Relaxed surfaces of TaY5N6 (C2/c)

Miller indices refer to the conventional cell with roughly a = 5.9 Å, b = 10.1 Å, c = 11.2 Å, beta = 100.0°. A slab's termination, or an adsorbate's site, needn't be the most stable one. Unless it was free, the lattice is the bulk crystal's, which may come from another functional.

A (13-2) slab with N4TaY4 beyond the crystal's formula (N46Ta8Y39), relaxed in r2SCAN:
93
Lattice="10.1403 0 0 -1.69 12.0611 0 0 0 26" pbc="T T F"
Y 7.654 11.923 7.593
N 0.585 1.415 8.132
N 7.912 1.408 8.097
Y 2.403 2.785 8.287
Y 6.071 2.774 8.263
Ta 9.307 2.803 8.7
N 0.734 4.31 8.696
N 7.725 4.301 8.7
N 4.227 4.358 8.872
Y 2.559 6.024 9.033
Y 5.898 6.02 9.035
Y 9.283 6.063 9.051
N 4.227 7.651 9.306
N 0.666 7.837 9.416
N 7.77 7.81 9.424
Y 5.93 9.309 9.613
Y 2.513 9.33 9.65
N 7.709 10.961 9.76
Ta -0.779 9.222 9.9
N 0.685 10.774 10.015
N 4.207 10.908 10.232
Y 0.908 0.527 10.302
Y 4.215 0.516 10.297
Y 7.521 0.549 10.278
N 2.657 2.341 10.586
N 5.796 2.327 10.576
N 9.293 2.294 10.592
Ta 4.233 3.859 10.922
Y 0.873 3.937 11.081
Y 7.575 3.938 11.084
N 2.629 5.483 11.25
N 5.82 5.468 11.263
N 9.294 5.571 11.454
Y 0.873 7.178 11.709
Y 4.228 7.21 11.666
Y 7.572 7.192 11.702
N -0.853 8.882 11.86
N 5.81 9.002 11.946
N 2.65 8.984 11.959
Ta 4.237 10.502 12.27
Y 7.597 10.561 12.32
Y 0.846 10.542 12.37
N 4.321 0.05 12.576
N 7.488 0.02 12.587
N 0.844 0.107 12.804
Y 2.535 1.776 13
Y 5.904 1.777 12.97
Y 9.306 1.775 13.03
N 4.226 3.445 13.196
N 0.749 3.503 13.424
N 7.722 3.532 13.413
Y 2.534 5.071 13.63
Y 5.923 5.052 13.68
Ta 9.283 5.112 13.73
N 0.73 6.63 14.041
N 7.71 6.611 14.054
N 4.233 6.731 14.14
Y -0.848 8.403 14.334
Y 2.507 8.435 14.291
Y 5.949 8.421 14.298
N 4.227 10.042 14.546
N 7.701 10.146 14.737
N 0.752 10.13 14.75
Y 2.507 11.676 14.919
Y 5.945 11.676 14.916
Ta -0.853 11.754 15.078
N 2.413 1.212 15.414
N 9.414 1.225 15.424
N 5.917 1.258 15.408
Y 0.855 3.037 15.703
Y 4.162 3.026 15.697
Y 7.689 3.003 15.722
N 9.314 4.705 15.768
N 2.695 4.839 15.985
Ta 4.159 6.391 16.1
N 5.812 4.652 16.24
Y 0.867 6.284 16.35
Y 7.591 6.304 16.387
N 2.714 7.777 16.584
N 5.75 7.803 16.576
N -0.847 7.963 16.694
Y 4.237 9.551 16.949
Y 0.821 9.589 16.967
Y 7.622 9.593 16.965
N -0.847 11.256 17.128
Ta 5.904 0.749 17.3
N 2.646 11.303 17.304
N 5.795 11.312 17.3
Y 2.667 0.767 17.713
Y 9.14 0.778 17.737
N 4.485 2.137 17.868
N 7.298 2.144 17.903
Y 5.866 3.69 18.407

A (13-2) slab with N4TaY2 beyond the crystal's formula (N58Ta10Y47), relaxed in r2SCAN:
115
Lattice="10.1403 0 0 -1.69 12.0611 0 0 0 27.9637" pbc="T T F"
N 0.663 5.814 7.84
N 7.797 5.819 7.836
Y 2.392 7.127 7.87
Y 6.063 7.116 7.869
Ta -0.835 6.933 8.262
N 0.786 8.682 8.336
N 7.644 8.695 8.346
N 4.222 8.655 8.565
Y -0.868 10.258 8.651
Y 5.914 10.328 8.684
Y 2.529 10.382 8.69
N 7.604 11.95 8.98
N 2.7 0.032 9.085
N 5.774 0.01 9.077
Y 0.882 1.506 9.307
Y 7.569 1.519 9.32
Ta 4.228 1.481 9.615
N 2.711 2.986 9.662
N 5.742 2.987 9.662
Y 0.875 4.762 9.804
Y 7.581 4.77 9.802
N 9.3 3.107 9.884
Y 4.226 4.736 9.912
N -0.841 6.501 10.206
N 2.684 6.623 10.222
N 5.768 6.619 10.218
Ta 4.224 8.098 10.526
Y 0.878 8.191 10.686
Y 7.576 8.189 10.691
N 2.624 9.747 10.917
N 5.821 9.734 10.903
N -0.846 9.792 11.071
Y 7.61 11.489 11.33
Y 0.807 11.439 11.363
Y 4.249 11.429 11.371
N 4.225 1.083 11.534
N 0.749 1.157 11.618
N 7.708 1.179 11.629
Ta 9.287 2.756 11.943
Y 2.5 2.749 12.023
Y 5.949 2.748 12.026
N 0.722 4.283 12.236
N 7.728 4.282 12.235
N 4.226 4.378 12.408
Y -0.844 6.016 12.628
Y 2.539 6.026 12.621
Y 5.912 6.025 12.62
N 4.227 7.69 12.811
N 0.727 7.783 13.017
N 7.719 7.781 13.019
Ta -0.842 9.316 13.334
Y 2.553 9.325 13.312
Y 5.904 9.324 13.312
N 0.729 10.883 13.633
N 7.722 10.898 13.623
N 4.231 10.963 13.812
Y 0.842 0.602 13.966
Y 4.228 0.583 13.998
Y 7.605 0.592 13.982
N 9.289 2.282 14.152
N 5.798 2.347 14.341
N 2.651 2.363 14.331
Ta 4.222 3.93 14.63
Y 0.827 3.92 14.652
Y 7.616 3.921 14.651
N 2.653 5.462 14.947
N 5.801 5.464 14.944
N 9.294 5.555 15.153
Y 0.841 7.219 15.343
Y 4.224 7.229 15.336
Y 7.609 7.22 15.344
N -0.846 8.867 15.555
N 2.658 8.962 15.728
N 5.792 8.963 15.729
Y 0.88 10.496 15.941
Y 7.571 10.497 15.938
Ta 4.233 10.489 16.021
N 4.321 0.027 16.346
N 7.503 0.005 16.335
N 0.846 0.101 16.429
Y 2.573 1.806 16.601
Y 5.911 1.757 16.634
Y 9.272 1.816 16.593
N 4.226 3.453 16.892
N 0.756 3.498 17.047
N 7.699 3.511 17.061
Y 2.502 5.054 17.278
Y 5.945 5.056 17.273
Ta 9.296 5.147 17.437
N 0.696 6.622 17.742
N 7.752 6.626 17.745
N 4.222 6.744 17.757
Y -0.846 8.509 18.052
N 4.22 10.138 18.08
Y 2.505 8.483 18.159
Y 5.94 8.476 18.161
N 0.669 10.259 18.301
N 7.778 10.259 18.302
Ta -0.848 11.764 18.349
Y 5.952 11.726 18.644
Y 2.498 11.739 18.657
N 2.37 1.152 18.879
N 9.436 1.175 18.887
N 5.917 1.296 18.984
Y 0.851 2.864 19.274
Y 7.607 2.917 19.279
Y 4.248 2.987 19.313
N 9.299 4.59 19.399
N 2.594 4.563 19.628
N 5.877 4.551 19.618
Ta 4.215 6.312 19.702
Y 0.988 6.118 20.094
Y 7.457 6.129 20.095
N 2.717 7.431 20.124
N 5.723 7.426 20.128

A (13-2) slab with N2Y beyond the crystal's formula (N50Ta8Y41), relaxed in r2SCAN:
99
Lattice="10.1403 0 0 -1.69 12.0611 0 0 0 26.3392" pbc="T T F"
N -0.869 10.052 7.768
Y 0.771 11.661 7.814
Y 7.669 11.705 7.829
N 0.783 1.151 8.237
N 4.055 1.183 8.201
N 7.924 1.38 8.267
Y 5.914 2.604 8.449
Y 2.502 2.792 8.527
Ta 9.241 2.792 8.823
N 0.676 4.277 8.837
N 7.766 4.236 8.865
N 4.243 4.361 9.012
Y 2.553 6.03 9.195
Y 5.9 5.972 9.185
Y -0.841 6.052 9.174
N 4.234 7.628 9.468
N 0.704 7.805 9.494
N 7.749 7.802 9.517
Ta -0.838 9.321 9.507
Y 5.913 9.277 9.837
Y 2.55 9.288 9.853
N 0.787 10.911 10.005
N 7.639 10.951 10.02
Y 4.241 0.556 10.422
N 4.228 10.897 10.434
Y 7.552 0.529 10.465
Y 0.872 0.582 10.562
N 9.285 2.299 10.732
N 5.807 2.32 10.77
N 2.652 2.374 10.832
Y 0.865 3.948 11.233
Ta 4.21 3.868 11.165
Y 7.567 3.932 11.231
N 2.632 5.479 11.424
N 5.82 5.469 11.422
N 9.291 5.579 11.574
Y 0.82 7.238 11.843
Y 4.229 7.191 11.839
Y 7.637 7.236 11.839
N -0.844 8.875 12.14
N 2.638 8.977 12.137
N 5.817 8.978 12.137
Ta 4.222 10.519 12.446
Y 0.828 10.512 12.486
Y 7.625 10.519 12.478
N 4.354 0.003 12.786
N 7.494 0.009 12.779
N 0.847 0.093 12.991
Y 5.913 1.773 13.136
Y 2.535 1.776 13.17
Y 9.297 1.779 13.204
N 4.224 3.459 13.348
N 0.716 3.55 13.553
N 7.717 3.543 13.56
Y 2.552 5.101 13.853
Y 5.895 5.094 13.862
Ta 9.299 5.095 13.894
N 0.742 6.637 14.202
N 7.703 6.636 14.202
N 4.224 6.739 14.199
Y -0.849 8.422 14.501
Y 2.561 8.375 14.496
Y 5.884 8.377 14.5
N 4.229 10.034 14.765
N 0.748 10.134 14.916
N 7.7 10.145 14.917
Y 2.515 11.665 15.107
Y 5.954 11.681 15.108
Ta -0.83 11.745 15.174
N 2.418 1.178 15.507
N 9.403 1.233 15.569
N 5.926 1.253 15.607
Y 4.198 2.97 15.778
Y 0.829 2.996 15.917
Y 7.658 3.024 15.875
N 9.292 4.717 15.905
N 2.593 4.703 16.334
N 5.881 4.662 16.319
Y 0.831 6.326 16.486
Y 7.607 6.337 16.502
Ta 4.218 6.292 16.832
N 2.676 7.808 16.845
N 5.772 7.811 16.822
N -0.854 7.986 16.871
Y 0.827 9.583 17.145
Y 4.221 9.561 17.166
Y 7.62 9.642 17.155
N -0.863 11.253 17.328
Ta 5.969 0.761 17.517
N 2.704 11.337 17.502
N 5.755 11.377 17.475
Y 2.568 0.76 17.812
Y 9.296 0.948 17.891
N 7.286 2.173 18.072
N 1.015 2.369 18.138
N 4.287 2.401 18.102
Y 5.852 3.909 18.51
Y 2.609 3.953 18.525
N 4.249 5.561 18.572

A (13-2) slab with Y beyond the crystal's formula (N48Ta8Y41), relaxed in r2SCAN:
97
Lattice="10.1403 0 0 -1.69 12.0611 0 0 0 26.0166" pbc="T T F"
Y -0.846 8.23 7.609
Y 2.598 8.259 7.616
N 7.8 9.724 8.018
N 0.964 9.717 8.055
N 3.933 9.892 8.122
Y 5.905 11.139 8.307
Y -0.797 11.343 8.38
N 2.708 0.738 8.701
N 5.76 0.696 8.711
Ta 2.567 11.306 8.672
N 9.277 0.813 8.879
Y 7.628 2.42 9.032
Y 0.819 2.478 9.047
Y 4.213 2.486 9.073
N 9.279 4.039 9.35
N 2.692 4.227 9.443
N 5.73 4.265 9.43
Y 0.868 5.744 9.54
Y 7.569 5.747 9.639
N 2.666 7.367 9.808
Ta 4.291 5.659 9.916
N -0.861 7.446 9.911
N 5.722 7.187 10.025
Y 4.273 9.019 10.318
Y 0.795 9.072 10.347
Y 7.597 9.083 10.275
N 2.537 10.802 10.566
N 6.022 10.841 10.616
N -0.957 10.867 10.664
Ta 9.298 0.331 11.007
Y 2.517 0.387 11.103
Y 5.946 0.364 11.079
N 0.747 1.923 11.281
N 7.7 1.917 11.272
N 4.227 2.005 11.478
Y 2.496 3.633 11.719
Y 5.941 3.609 11.729
Y 9.297 3.672 11.666
N 4.217 5.317 11.863
N 7.728 5.441 11.949
N 0.712 5.467 11.94
Ta -0.842 6.946 12.289
Y 2.513 6.995 12.311
Y 5.936 6.987 12.363
N 0.748 8.54 12.624
N 7.707 8.547 12.609
N 4.23 8.601 12.822
Y -0.857 10.285 12.983
Y 2.547 10.284 13.034
Y 5.915 10.285 13.008
N 7.601 11.969 13.194
N 0.942 12.03 13.393
N 4.123 12.023 13.408
Y 0.867 1.514 13.705
Y 7.584 1.522 13.654
Ta 4.222 1.563 13.728
N 2.668 3.042 14.077
N 5.792 3.068 14.067
N 9.304 3.192 14.154
Y 0.884 4.876 14.298
Y 7.579 4.9 14.288
Y 4.223 4.837 14.351
N -0.847 6.504 14.539
N 2.633 6.586 14.735
N 5.821 6.592 14.745
Y 0.863 8.122 14.914
Y 7.574 8.145 14.938
Ta 4.222 8.178 15.01
N 2.647 9.703 15.353
N 5.809 9.729 15.401
N -0.847 9.768 15.451
Y 0.895 11.498 15.67
Y 4.233 11.487 15.742
Y 7.557 11.551 15.699
N 7.798 1.321 15.992
N 4.242 1.063 16.106
Ta 9.229 2.849 16.101
N 0.714 1.142 16.208
Y 5.952 2.762 16.378
Y 2.512 2.765 16.477
N 7.79 4.244 16.586
N 0.688 4.282 16.574
N 4.241 4.47 16.666
Y -0.833 6.023 16.944
Y 2.561 6.031 16.97
Y 5.892 6.089 16.984
N 4.243 7.695 17.138
N 0.672 7.771 17.315
N 7.76 7.813 17.305
Ta -0.877 9.264 17.345
Y 2.487 9.227 17.636
Y 5.925 9.43 17.709
N 7.897 10.678 17.895
N 4.031 10.846 17.999
N 0.726 10.853 17.962
Y 0.782 0.249 18.4
Y 4.226 0.279 18.407

A (13-2) slab with N6TaY4 beyond the crystal's formula (N48Ta8Y39), relaxed in r2SCAN:
95
Lattice="10.1403 0 0 -1.69 12.0611 0 0 0 26.0083" pbc="T T F"
Y 5.684 10.695 7.613
N 7.309 12.049 7.994
N 5.849 0.206 8.177
N 2.777 0.347 8.17
Y 0.884 1.501 8.267
Y 7.579 1.72 8.369
Ta 4.267 1.46 8.603
N 2.594 3.193 8.708
N 5.796 3.196 8.706
N 9.311 3.233 8.894
Y 0.829 4.807 9.022
Y 4.221 4.836 8.982
Y 7.603 4.893 9.053
N -0.848 6.494 9.312
N 5.758 6.619 9.435
N 2.718 6.658 9.429
Y 7.586 8.14 9.633
Y 0.878 8.127 9.663
N 5.773 9.738 9.758
Ta 4.165 8.04 9.911
N 2.698 9.58 10.03
N -0.827 9.723 10.249
Y 0.849 11.381 10.177
Y 7.613 11.468 10.22
Y 4.193 11.392 10.348
N 4.235 1.064 10.549
N 0.736 1.14 10.585
N 7.75 1.234 10.687
Y 2.511 2.725 11.01
Ta 9.264 2.717 10.996
Y 5.925 2.759 11.064
N 0.761 4.301 11.266
N 7.703 4.293 11.281
N 4.216 4.368 11.448
Y -0.845 6.044 11.675
Y 2.517 5.983 11.709
Y 5.942 6.001 11.705
N 4.232 7.69 11.869
N 0.739 7.798 11.97
N 7.707 7.82 11.952
Ta -0.853 9.369 12.255
Y 5.932 9.365 12.326
Y 2.513 9.361 12.369
N 0.732 10.901 12.605
N 7.732 10.907 12.604
N 4.222 10.971 12.839
Y 0.853 0.589 12.948
Y 7.605 0.592 13.004
Y 4.217 0.595 13.061
N 9.299 2.274 13.169
N 2.648 2.344 13.403
N 5.789 2.339 13.404
Y 0.867 3.885 13.639
Y 7.588 3.88 13.682
Ta 4.233 3.876 13.753
N 2.642 5.447 14.039
N 5.814 5.425 14.057
N 9.288 5.556 14.14
Y 4.225 7.201 14.333
Y 7.579 7.244 14.303
Y 0.863 7.262 14.3
N -0.836 8.877 14.56
N 2.62 8.944 14.743
N 5.818 8.952 14.727
Y 7.596 10.486 14.945
Y 0.869 10.52 14.999
Ta 4.257 10.528 15.013
N 5.77 12.011 15.322
N 4.335 0.044 15.423
N 0.835 0.12 15.459
Y 9.328 1.853 15.66
Y 5.907 1.778 15.789
Y 2.531 1.865 15.831
N 4.207 3.522 15.759
N 0.682 3.665 15.978
Ta 9.355 5.205 16.097
N 7.747 3.507 16.251
Y 2.502 5.118 16.346
Y 5.934 5.105 16.375
N 0.662 6.588 16.58
N 7.762 6.626 16.573
N 4.228 6.751 16.697
Y -0.841 8.409 17.027
Y 2.551 8.438 16.986
Y 5.917 8.352 16.955
N 4.209 10.013 17.114
N 7.724 10.049 17.302
N 0.786 10.052 17.3
Ta -0.887 11.785 17.405
Y 5.941 11.525 17.639
Y 2.496 11.744 17.741
N 2.293 0.837 17.838
N 9.361 0.978 17.831
N 6.212 1.196 18.014
Y 7.836 2.55 18.395

A (13-2) slab with N2Ta beyond the crystal's formula (N56Ta10Y45), relaxed in r2SCAN:
111
Lattice="10.1403 0 0 -1.69 12.0611 0 0 0 27.9478" pbc="T T F"
N 5.641 2.882 7.582
Y 7.582 4.054 7.91
Ta 4.461 4.266 8.25
N 2.868 5.56 8.259
N 5.897 5.598 8.401
N 9.173 5.609 8.592
Y 0.795 7.021 8.584
Y 7.616 7.283 8.717
Y 4.221 7.373 8.687
N -0.803 8.828 8.942
N 2.721 9.034 9.064
N 5.782 9.038 9.081
Y 0.891 10.478 9.288
Y 7.586 10.541 9.308
Y 5.904 1.686 9.52
Ta 4.236 10.485 9.603
N 2.693 11.999 9.63
N 5.741 11.969 9.648
N 0.865 0.073 9.832
Y 2.473 1.706 9.977
Y 9.328 1.74 9.985
N 4.248 3.472 10.076
N 7.753 3.527 10.174
N 0.681 3.487 10.379
Ta 9.356 4.981 10.54
Y 2.495 5.057 10.585
Y 5.981 5.134 10.749
N 0.758 6.61 10.837
N 7.659 6.719 10.935
N 4.227 6.744 11.117
Y 2.493 8.348 11.325
Y -0.831 8.38 11.318
Y 5.951 8.386 11.376
N 4.212 10.072 11.525
N 0.744 10.159 11.604
N 7.735 10.181 11.614
Ta -0.853 11.662 11.96
Y 2.525 11.747 12
Y 5.925 11.755 12.013
N 2.449 1.239 12.192
N 9.383 1.231 12.234
N 5.924 1.274 12.51
Y 4.249 2.953 12.632
Y 7.593 2.951 12.606
Y 0.848 2.954 12.661
N 9.295 4.624 12.814
N 2.667 4.729 12.984
N 5.813 4.687 13.023
Y 0.832 6.251 13.305
Ta 4.199 6.254 13.305
Y 7.625 6.267 13.327
N 2.65 7.804 13.608
N 5.807 7.819 13.635
N -0.846 7.912 13.802
Y 0.838 9.574 13.962
Y 4.225 9.583 13.974
Y 7.613 9.591 13.986
N -0.844 11.254 14.146
N 2.644 11.347 14.313
N 5.801 11.362 14.34
Y 2.515 0.838 14.621
Ta 5.942 0.851 14.642
Y 9.308 0.853 14.643
N 4.327 2.417 14.925
N 7.473 2.375 14.964
N 0.845 2.48 15.134
Y 2.547 4.154 15.342
Y 5.892 4.151 15.316
Y 9.292 4.151 15.287
N 4.216 5.831 15.438
N 0.757 5.873 15.714
N 7.692 5.866 15.756
Y 2.525 7.411 15.935
Y 5.925 7.418 15.948
Ta -0.837 7.504 15.988
N 0.716 8.985 16.334
N 7.707 9.006 16.344
N 4.238 9.094 16.423
Y -0.859 10.785 16.63
Y 2.499 10.779 16.572
Y 5.957 10.817 16.623
N 5.914 0.361 16.831
N 2.481 0.386 17.013
N 9.382 0.495 17.111
Y 4.159 1.971 17.199
Y 7.646 2.048 17.362
Ta 0.784 2.124 17.407
N 9.459 3.617 17.569
N 2.388 3.577 17.774
N 5.892 3.632 17.872
Y 0.813 5.365 17.963
Y 7.668 5.398 17.971
N -0.865 7.031 18.115
N 2.709 7.196 18.299
N 5.758 7.167 18.318
Ta 4.215 8.681 18.345
Y 4.236 5.419 18.428
Y 0.865 8.624 18.64
Y 7.559 8.688 18.66
N 2.668 10.127 18.867
N 5.73 10.132 18.884
N -0.887 10.338 19.005
Y 0.834 11.883 19.231
Y 4.23 11.793 19.261
Y 9.345 0.083 19.364
N 0.967 1.496 19.355
N 4.243 1.506 19.547
N 7.272 1.544 19.689
Ta 5.679 2.838 19.697
Y 2.558 3.05 20.037
N 4.499 4.223 20.366

A (13-2) slab with N6TaY2 beyond the crystal's formula (N48Ta8Y37), relaxed in r2SCAN:
93
Lattice="10.1403 0 0 -1.69 12.0611 0 0 0 25.6511" pbc="T T F"
N 9.297 4.562 7.801
N 2.742 4.649 8.038
N 5.725 4.634 8.037
Y 0.88 5.854 7.953
Y 7.583 5.864 7.957
Ta 4.247 5.765 8.43
N 5.828 7.54 8.534
N 2.584 7.565 8.539
N -0.852 7.521 8.738
Y 0.853 9.115 8.843
Y 4.201 9.088 8.78
Y 7.589 9.176 8.855
N 2.53 10.796 9.169
N -1.008 10.914 9.238
N 6.077 10.926 9.272
Y 2.48 0.338 9.478
Y 5.967 0.337 9.47
Y 9.295 3.598 9.698
Ta 9.299 0.292 9.794
N 0.685 1.799 9.85
N 7.759 1.803 9.854
Y 2.504 3.61 9.969
Y 5.958 3.604 9.981
N 4.234 1.946 10.09
N 4.235 5.328 10.394
N 0.687 5.425 10.446
N 7.764 5.432 10.45
Ta -0.839 6.848 10.698
Y 2.506 7 10.817
Y 5.953 7.008 10.812
N 0.78 8.561 11.075
N 7.662 8.583 11.091
N 4.221 8.608 11.261
Y -0.827 10.254 11.519
Y 2.54 10.305 11.481
Y 5.882 10.257 11.535
N 7.601 11.97 11.724
N 2.65 0.017 11.802
N 4.114 12.059 11.811
Ta 4.217 1.573 12.076
Y 0.849 1.583 12.196
Y 7.594 1.584 12.197
N 2.645 3.107 12.431
N 5.815 3.116 12.432
N 9.294 3.173 12.814
Y 0.809 4.848 12.825
Y 4.225 4.846 12.826
Y 7.641 4.845 12.826
N -0.843 6.52 12.837
N 2.635 6.577 13.219
N 5.805 6.586 13.22
Y 0.856 8.109 13.454
Y 7.601 8.109 13.455
Ta 4.234 8.12 13.575
N 2.647 9.695 13.84
N 5.8 9.676 13.849
N -0.841 9.784 13.927
Y 0.879 11.497 14.116
Y 7.587 11.5 14.132
Y 4.221 11.449 14.17
N 4.229 1.085 14.39
N 0.788 1.11 14.56
N 7.67 1.132 14.576
Y 2.497 2.685 14.839
Y 5.944 2.693 14.834
Ta 9.29 2.845 14.953
N 0.686 4.26 15.201
N 7.763 4.268 15.205
N 4.215 4.365 15.257
N 4.217 7.747 15.561
Y 2.492 6.089 15.67
Y 5.946 6.083 15.682
N 0.691 7.89 15.798
N 7.765 7.894 15.801
Ta -0.849 9.401 15.858
Y -0.845 6.095 15.953
Y 2.483 9.356 16.181
Y 5.97 9.355 16.173
N 0.683 10.828 16.379
N 7.768 10.84 16.413
N 4.231 10.958 16.482
Y 0.861 0.517 16.796
Y 7.597 0.578 16.808
Y 4.249 0.605 16.871
N 9.303 2.172 16.913
N 5.867 2.128 17.112
N 2.622 2.153 17.117
Ta 4.203 3.927 17.221
N 5.708 5.044 17.614
N 2.726 5.059 17.614
Y 0.868 3.829 17.694
Y 7.571 3.839 17.698
N 9.293 5.131 17.85

A (13-2) slab with N2Ta beyond the crystal's formula (N56Ta10Y45), relaxed in r2SCAN:
111
Lattice="10.1403 0 0 -1.69 12.0611 0 0 0 27.9562" pbc="T T F"
N 7.876 1.66 7.662
Y 5.955 2.849 7.923
Ta 9.062 3.063 8.283
N 0.515 4.361 8.274
N 7.627 4.402 8.404
N 4.357 4.42 8.603
Y 2.593 5.827 8.588
Y 5.913 6.09 8.718
Y -0.834 6.179 8.712
N 4.184 7.639 8.939
N 0.655 7.867 9.07
N 7.747 7.859 9.085
Y 2.492 9.291 9.286
Y 5.945 9.341 9.317
Ta -0.852 9.307 9.608
N 0.689 10.839 9.647
N 7.782 10.826 9.634
Y 7.605 0.56 9.705
N 4.231 10.91 9.864
Y 0.874 0.47 9.973
Y 4.204 0.528 9.959
N 9.276 2.301 10.13
N 5.764 2.332 10.189
N 2.723 2.325 10.376
Ta 4.163 3.769 10.538
Y 0.887 3.872 10.599
Y 7.549 3.963 10.759
N 2.623 5.432 10.844
N 5.875 5.555 10.944
N 9.3 5.559 11.125
Y 0.888 7.162 11.334
Y 4.213 7.206 11.31
Y 7.576 7.207 11.381
N -0.832 8.891 11.526
N 2.634 8.968 11.6
N 5.8 8.99 11.614
Ta 4.255 10.552 11.915
Y 0.881 10.54 12.025
Y 7.566 10.57 12.015
N 4.361 0.029 12.213
N 7.478 0.024 12.216
N 0.838 0.124 12.341
Y 5.92 1.773 12.603
Y 9.286 1.776 12.625
Y 2.518 1.776 12.663
N 4.223 3.442 12.828
N 0.728 3.526 12.992
N 7.706 3.522 13.023
Y 2.551 5.064 13.304
Y 5.883 5.086 13.322
Ta 9.313 5.085 13.283
N 0.741 6.628 13.619
N 7.718 6.637 13.634
N 4.215 6.725 13.794
Y -0.845 8.399 13.978
Y 2.55 8.388 13.967
Y 5.9 8.41 13.989
N 4.235 10.072 14.162
N 0.732 10.161 14.322
N 7.71 10.17 14.337
Y 2.567 11.711 14.634
Ta -0.863 11.712 14.673
Y 5.899 11.733 14.652
N 2.434 1.215 14.933
N 9.413 1.211 14.964
N 5.917 1.294 15.129
Y 0.854 2.96 15.331
Y 7.622 2.961 15.293
Y 4.22 2.964 15.353
N 9.303 4.613 15.616
N 2.663 4.713 15.74
N 5.78 4.707 15.743
Y 0.884 6.227 15.941
Y 7.57 6.258 15.932
Ta 4.195 6.246 16.042
N 2.65 7.807 16.342
N 5.816 7.83 16.356
N -0.858 7.907 16.43
Y 0.875 9.591 16.575
Y 4.237 9.591 16.647
Y 7.562 9.636 16.622
N -0.85 11.238 16.832
N 2.575 11.242 17.012
N 5.827 11.366 17.112
Y 2.591 0.773 17.197
Y 9.253 0.865 17.358
Ta 5.977 0.967 17.418
N 7.417 2.412 17.581
N 0.864 2.436 17.826
N 4.377 2.404 17.767
Y 5.937 4.209 17.997
Y 9.267 4.266 17.983
N 4.219 5.888 18.092
Y 2.535 4.176 18.251
N 0.668 5.971 18.322
N 7.761 5.958 18.309
Ta -0.838 7.49 18.349
Y 2.506 7.457 18.639
Y 5.958 7.507 18.671
N 0.703 8.938 18.871
N 7.795 8.93 18.887
N 4.266 9.159 19.017
Y -0.856 10.619 19.245
Y 2.538 10.707 19.239
N 5.784 0.316 19.354
Y 5.857 10.97 19.368
N 2.514 0.335 19.552
N 9.625 0.376 19.682
Ta 1.078 1.673 19.673
Y 4.185 1.887 20.033
N 2.265 3.076 20.294

A (13-2) slab with N6TaY2 beyond the crystal's formula (N48Ta8Y37), relaxed in r2SCAN:
93
Lattice="10.1403 0 0 -1.69 12.0611 0 0 0 25.6773" pbc="T T F"
N 9.275 0.241 7.935
N 2.728 0.384 8.05
N 5.697 0.448 7.991
Y 0.845 1.565 8.032
Y 7.586 1.597 8.003
Ta 4.19 1.542 8.421
N 2.615 3.293 8.55
N 5.863 3.337 8.558
N 9.301 3.267 8.753
Y 4.231 4.894 8.791
Y 0.847 4.853 8.86
Y 7.613 4.865 8.86
N -0.845 6.531 9.136
N 2.696 6.663 9.282
N 5.755 6.669 9.288
Y 0.894 8.143 9.491
Y 7.558 8.163 9.485
Ta 4.23 8.073 9.807
Y 4.215 11.34 9.836
N 2.701 9.607 9.869
N 5.721 9.584 9.865
Y 7.583 11.485 9.915
Y 0.824 11.422 9.995
N -0.84 9.739 10.109
N 4.22 1.074 10.391
N 0.698 1.193 10.478
N 7.758 1.209 10.489
Y 2.508 2.747 10.836
Y 5.947 2.733 10.807
Ta 9.294 2.674 10.757
N 0.759 4.3 11.095
N 7.697 4.3 11.099
N 4.228 4.367 11.307
Y 5.938 5.991 11.548
Y -0.842 6.057 11.49
Y 2.516 5.993 11.55
N 4.226 7.692 11.741
N 0.741 7.807 11.808
N 7.713 7.821 11.808
Ta -0.864 9.395 12.098
Y 2.519 9.384 12.201
Y 5.932 9.392 12.199
N 0.725 10.918 12.443
N 7.725 10.905 12.49
N 4.23 10.976 12.735
Y 0.828 0.592 12.815
Y 7.605 0.592 12.839
Y 4.242 0.592 12.862
N 9.291 2.269 12.942
N 2.655 2.328 13.234
N 5.795 2.34 13.187
Y 0.861 3.861 13.476
Y 7.588 3.853 13.479
Ta 4.244 3.851 13.579
N 2.639 5.438 13.869
N 5.807 5.424 13.87
N 9.294 5.554 13.937
Y 0.864 7.252 14.127
Y 7.582 7.254 14.13
Y 4.222 7.188 14.188
N -0.848 8.878 14.371
N 2.621 8.945 14.583
N 5.824 8.945 14.578
Y 0.872 10.498 14.841
Y 7.573 10.512 14.87
Ta 4.227 10.571 14.92
N 5.762 12.036 15.188
N 2.682 12.053 15.199
N 0.85 0.11 15.286
N 4.22 3.506 15.568
Y 2.556 1.824 15.683
Y 5.938 1.761 15.762
Y 9.305 1.905 15.841
N 0.679 3.638 15.809
N 7.799 3.662 15.813
Ta 9.291 5.172 15.87
Y 2.486 5.102 16.187
Y 5.963 5.082 16.192
N 0.684 6.582 16.395
N 7.765 6.576 16.39
N 4.225 6.714 16.541
Y 2.533 8.392 16.817
Y 5.908 8.381 16.818
Y -0.851 8.351 16.886
N 4.219 9.978 16.925
N 7.657 9.908 17.12
N 0.765 9.952 17.127
Ta -0.81 11.703 17.256
N 2.342 0.8 17.627
Y 2.535 11.681 17.645
N 9.514 0.736 17.687
N 5.935 0.944 17.742
Y 5.934 11.648 17.675
